Relaxed surfaces of HfZnSi (Pnma)

Miller indices refer to the conventional cell with roughly a = 6.5 Å, b = 3.9 Å, c = 7.5 Å. A slab's termination, or an adsorbate's site, needn't be the most stable one. Unless it was free, the lattice is the bulk crystal's, which may come from another functional.

A (001) slab (8 Hf, 8 Si and 8 Zn atoms), relaxed in r2SCAN:
24
Lattice="3.8481 0 0 0 6.4346 0 0 0 29.1319" pbc="T T F"
Zn 2.886 2.149 7.426
Si 2.886 4.676 7.781
Hf 0.962 0.107 8.262
Hf 0.962 3.34 9.301
Si 2.886 1.455 9.837
Zn 2.886 5.367 10.113
Zn 0.962 1.098 11.312
Si 0.962 5.011 11.58
Hf 2.886 3.131 12.09
Hf 2.886 6.347 13.211
Si 0.962 1.799 13.693
Zn 0.962 4.313 13.961
Zn 2.886 2.121 15.171
Si 2.886 4.635 15.439
Hf 0.962 0.088 15.921
Hf 0.962 3.303 17.042
Si 2.886 1.423 17.552
Zn 2.886 5.337 17.82
Zn 0.962 1.068 19.019
Si 0.962 4.98 19.295
Hf 2.886 3.095 19.831
Hf 2.886 6.327 20.87
Si 0.962 1.759 21.351
Zn 0.962 4.286 21.706

A (101) slab (12 Hf, 12 Si and 12 Zn atoms), relaxed in r2SCAN:
36
Lattice="3.8481 0 0 0 10.0187 0 0 0 28.9061" pbc="T T F"
Zn 0.962 2.282 7.54
Si 2.886 7.292 7.717
Zn 0.962 5.964 8.047
Si 2.886 1.095 8.489
Hf 2.886 3.959 8.632
Hf 0.962 8.976 8.656
Si 0.962 4.768 10.308
Hf 2.886 6.85 10.394
Hf 0.962 1.951 10.45
Zn 2.886 9.807 10.632
Si 0.962 8.485 11.412
Zn 2.886 3.834 11.539
Si 2.886 1.568 12.484
Zn 0.962 6.172 12.455
Zn 0.962 0.234 13.2
Hf 2.886 8.045 13.495
Si 2.886 5.251 13.64
Hf 0.962 3.14 13.674
Hf 2.886 0.993 15.232
Si 0.962 8.9 15.266
Hf 0.962 6.106 15.411
Zn 2.886 3.898 15.706
Si 0.962 2.565 16.422
Zn 2.886 7.98 16.451
Zn 0.962 0.299 17.367
Si 2.886 5.666 17.494
Zn 0.962 4.345 18.274
Hf 2.886 2.182 18.456
Hf 0.962 7.301 18.512
Si 2.886 9.384 18.598
Hf 0.962 0.174 20.274
Hf 2.886 5.175 20.25
Si 0.962 3.038 20.417
Zn 2.886 8.187 20.859
Si 0.962 6.86 21.189
Zn 2.886 1.851 21.366

A (013) slab (20 Hf, 20 Si and 20 Zn atoms), relaxed in r2SCAN:
60
Lattice="6.4346 0 0 0 13.865 0 0 0 24.4862" pbc="T T F"
Zn 2.118 2.296 7.788
Hf 0.102 4.356 7.813
Si 1.437 6.747 7.78
Zn 5.275 6.895 7.777
Zn 1.099 9.228 7.788
Hf 3.115 11.289 7.813
Si 1.78 13.679 7.78
Zn 4.377 13.827 7.777
Si 4.614 2.469 8.058
Si 5.038 9.401 8.058
Hf 3.263 4.815 8.487
Hf 6.389 11.748 8.487
Hf 0.079 1.06 9.528
Hf 3.139 7.993 9.528
Si 1.43 3.502 9.982
Si 1.788 10.435 9.982
Zn 1.097 5.961 10.076
Zn 2.12 12.894 10.076
Zn 5.287 3.626 10.191
Si 5.023 6.07 10.207
Zn 4.365 10.559 10.191
Si 4.629 13.003 10.207
Hf 3.303 1.653 10.559
Hf 6.349 8.586 10.559
Hf 3.126 4.761 11.819
Hf 0.091 11.694 11.819
Si 1.42 0.334 12.014
Si 1.797 7.266 12.014
Zn 5.338 0.459 12.204
Zn 4.314 7.391 12.204
Zn 1.096 2.745 12.282
Zn 2.121 9.678 12.282
Si 5.014 2.87 12.473
Si 4.638 9.803 12.473
Hf 6.343 5.375 12.667
Hf 3.309 12.308 12.667
Hf 3.132 1.551 13.927
Hf 0.086 8.483 13.927
Si 1.806 4.066 14.279
Zn 2.069 6.51 14.295
Si 1.412 10.999 14.279
Zn 1.148 13.443 14.295
Zn 4.314 4.175 14.411
Zn 5.338 11.108 14.411
Si 4.647 6.634 14.505
Si 5.005 13.567 14.505
Hf 6.356 2.144 14.959
Hf 3.296 9.076 14.959
Hf 0.045 5.321 15.999
Hf 3.172 12.254 15.999
Si 1.82 0.735 16.428
Si 1.397 7.668 16.428
Zn 4.316 0.908 16.698
Zn 2.058 3.242 16.709
Si 4.654 3.39 16.706
Hf 3.319 5.78 16.673
Zn 5.336 7.841 16.698
Zn 1.16 10.174 16.709
Si 4.998 10.322 16.706
Hf 6.333 12.713 16.673

A (112) slab (20 Hf, 20 Si and 20 Zn atoms), relaxed in r2SCAN:
60
Lattice="7.4975 0 0 -3.5474 10.129 0 0 0 26.319" pbc="T T F"
Si 2.259 4.94 7.513
Si -0.715 7.601 7.592
Zn 0.723 9.551 7.558
Zn 1.377 2.588 7.7
Hf 4.315 6.656 8.026
Hf 6.241 1.589 8.102
Zn 4.479 3.842 8.066
Hf -0.392 4.805 8.443
Si 2.97 9.013 8.359
Si 3.578 1.577 8.593
Zn 1.529 7.005 8.585
Hf -2.018 9.874 8.581
Zn -1.243 7.475 10.01
Si 0.27 2.683 10.053
Si 4.988 5.347 10.184
Hf 2.381 4.611 10.313
Hf 0.746 9.62 10.448
Zn 6.998 0.366 10.46
Zn 2.444 1.716 10.806
Hf 5.141 2.645 10.865
Hf 3.522 7.668 10.947
Si 0.915 6.855 11.08
Zn -0.333 4.751 11.326
Si -1.843 9.525 11.272
Zn 4.289 5.343 12.516
Si 5.79 0.584 12.561
Si 3.01 3.257 12.645
Hf 0.413 2.457 12.885
Hf -1.209 7.46 12.945
Zn 1.517 8.398 12.951
Hf 3.184 0.515 13.374
Hf 1.562 5.518 13.434
Zn -3.089 9.706 13.368
Si -1.035 4.718 13.674
Zn 5.184 2.632 13.803
Si 3.683 7.392 13.758
Zn 2.308 3.225 14.993
Si 0.271 8.579 15.047
Si 1.06 1.12 15.239
Hf 5.951 0.307 15.373
Hf 4.332 5.33 15.454
Zn -0.469 6.259 15.513
Zn 2.474 7.609 15.859
Hf -2.318 8.485 15.871
Hf -0.405 3.365 16.006
Si 4.484 2.628 16.136
Zn 3.218 0.501 16.309
Si 1.705 5.292 16.266
Zn 0.446 0.97 17.734
Si -1.603 6.399 17.726
Hf 0.445 8.23 17.738
Hf 2.367 3.171 17.876
Si 2.955 9.092 17.96
Hf 3.231 6.386 18.217
Hf 5.158 1.319 18.293
Zn 4.993 4.133 18.253
Zn 0.598 5.388 18.619
Si 2.69 0.374 18.727
Si -0.284 3.035 18.806
Zn -2.295 8.554 18.761

A (102) slab (16 Hf, 16 Si and 16 Zn atoms), relaxed in r2SCAN:
48
Lattice="3.8481 0 0 0 14.9862 0 0 0 28.5457" pbc="T T F"
Si 2.886 14.799 7.648
Si 2.886 11.014 7.87
Hf 0.962 12.938 8.198
Zn 0.962 9.861 8.619
Hf 0.962 1.329 8.852
Zn 2.886 3.575 9.082
Zn 0.962 6.046 9.265
Hf 2.886 8.136 9.809
Zn 2.886 14.375 10
Hf 2.886 11.404 10.536
Si 2.886 5.503 10.714
Si 2.886 1.758 10.845
Si 0.962 13.268 11.002
Si 0.962 9.443 11.137
Hf 0.962 3.571 11.454
Zn 0.962 0.624 11.966
Hf 0.962 6.873 12.21
Zn 2.886 9 12.626
Zn 0.962 11.465 12.718
Zn 2.886 4.906 13.14
Hf 2.886 13.602 13.061
Hf 2.886 2.011 13.67
Si 2.886 11.015 14.161
Si 0.962 3.884 14.254
Si 2.886 7.167 14.292
Si 0.962 0.036 14.385
Hf 0.962 9.04 14.875
Zn 0.962 6.145 15.406
Hf 0.962 12.435 15.485
Zn 2.886 14.572 15.828
Zn 0.962 2.052 15.92
Hf 2.886 4.178 16.335
Zn 2.886 10.428 16.58
Hf 2.886 7.48 17.091
Si 2.886 1.608 17.409
Si 2.886 12.77 17.543
Si 0.962 9.293 17.7
Si 0.962 5.548 17.831
Hf 0.962 14.634 18.01
Zn 0.962 11.662 18.546
Hf 0.962 2.915 18.736
Zn 2.886 5.005 19.281
Zn 0.962 7.476 19.463
Hf 2.886 9.722 19.694
Zn 2.886 1.19 19.927
Hf 2.886 13.099 20.347
Si 0.962 0.038 20.676
Si 0.962 11.238 20.898

A (011) slab (12 Hf, 12 Si and 12 Zn atoms), relaxed in r2SCAN:
36
Lattice="6.4346 0 0 0 8.5894 0 0 0 24.3786" pbc="T T F"
Si 1.878 4.124 7.575
Zn 4.337 4.097 7.566
Si 1.339 8.419 7.575
Zn 5.315 8.392 7.566
Hf 3.049 1.688 8.529
Hf 0.168 5.982 8.529
Hf 6.414 2.606 8.953
Hf 3.238 6.901 8.953
Zn 1.034 0.076 9.944
Zn 2.184 4.37 9.944
Si 4.966 0.372 9.969
Si 4.686 4.666 9.969
Si 1.781 2.203 10.953
Zn 4.314 2.498 11.026
Si 1.437 6.497 10.953
Zn 5.338 6.793 11.026
Hf 0.106 4.213 11.94
Hf 3.111 8.507 11.94
Hf 6.328 0.929 12.439
Hf 3.323 5.224 12.439
Zn 2.121 2.644 13.353
Si 4.654 2.939 13.426
Zn 1.097 6.938 13.353
Si 4.998 7.234 13.426
Si 1.749 0.475 14.409
Zn 4.251 0.771 14.435
Si 1.468 4.77 14.409
Zn 5.401 5.066 14.435
Hf 0.02 2.535 15.426
Hf 3.197 6.83 15.426
Hf 3.386 3.454 15.849
Hf 6.266 7.748 15.849
Zn 2.098 1.044 16.812
Si 4.557 1.017 16.804
Zn 1.119 5.339 16.812
Si 5.095 5.312 16.804

A (012) slab (16 Hf, 16 Si and 16 Zn atoms), relaxed in r2SCAN:
48
Lattice="6.4346 0 0 0 10.872 0 0 0 25.742" pbc="T T F"
Si 1.346 0.244 7.709
Zn 5.286 0.358 7.67
Hf 0.104 8.685 8.02
Zn 2.126 6.623 8.35
Si 4.617 6.852 8.603
Hf 3.251 9.246 8.592
Si 1.813 4.175 8.801
Zn 4.38 4.296 8.764
Hf 3.112 1.707 9.149
Hf 6.411 2.365 9.779
Zn 1.084 10.577 10.034
Si 5.009 10.765 10.097
Hf 0.096 5.709 10.282
Si 1.445 8.177 10.297
Zn 5.298 8.361 10.495
Zn 2.142 3.832 11.193
Hf 3.31 6.504 11.211
Si 4.653 3.987 11.304
Si 1.8 1.432 11.598
Zn 4.342 1.609 11.747
Hf 3.126 9.794 11.895
Hf 6.345 10.577 12.639
Zn 1.085 7.909 12.709
Si 1.421 5.489 12.863
Si 5.014 8.083 12.879
Zn 5.349 5.663 13.033
Hf 0.089 2.995 13.103
Hf 3.309 3.778 13.847
Zn 2.093 1.091 13.995
Si 4.635 1.268 14.144
Si 1.781 9.585 14.438
Hf 3.124 7.068 14.531
Zn 4.293 9.74 14.549
Zn 1.137 5.211 15.247
Si 4.99 5.395 15.445
Hf 6.338 7.863 15.46
Si 1.425 2.807 15.645
Zn 5.35 2.995 15.708
Hf 0.023 0.335 15.963
Hf 3.322 0.993 16.593
Si 4.622 9.397 16.941
Zn 2.055 9.276 16.978
Si 1.818 6.72 17.139
Hf 3.184 4.326 17.15
Zn 4.309 6.949 17.392
Hf 6.331 4.887 17.722
Si 5.089 2.455 18.033
Zn 1.148 2.341 18.072
